Relaxed structures from a DFT study of gaseous SnFI2; name: fluorodiiodotin

They can include metastable forms and fragments. An ion may have rearranged or come apart. Learned potentials proposed many of the starting structures.

The neutral form of SnFI2 (1 F, 2 I and 1 Sn atoms, doublet), relaxed in ωB97X-D3(BJ):
4
pbc="F F F"
Sn -0.317 -0.048 0.589
F 1.294 0.898 1.056
I -1.499 1.489 -1.21
I 0.521 -2.339 -0.434

The cation of SnFI2 (1 F, 2 I and 1 Sn atoms, charge +1, singlet), relaxed in ωB97X-D3(BJ):
4
pbc="F F F"
Sn 0.019 0.016 0.023
F 1.103 0.954 1.228
I -1.865 1.412 -0.928
I 0.743 -2.382 -0.323

The anion of SnFI2 (1 F, 2 I and 1 Sn atoms, charge -1, singlet), relaxed in ωB97X-D3(BJ):
4
pbc="F F F"
Sn 0.49 0.387 -0.763
F 0.883 1.347 0.931
I 0.92 -2.18 0.273
I -2.292 0.446 -0.44
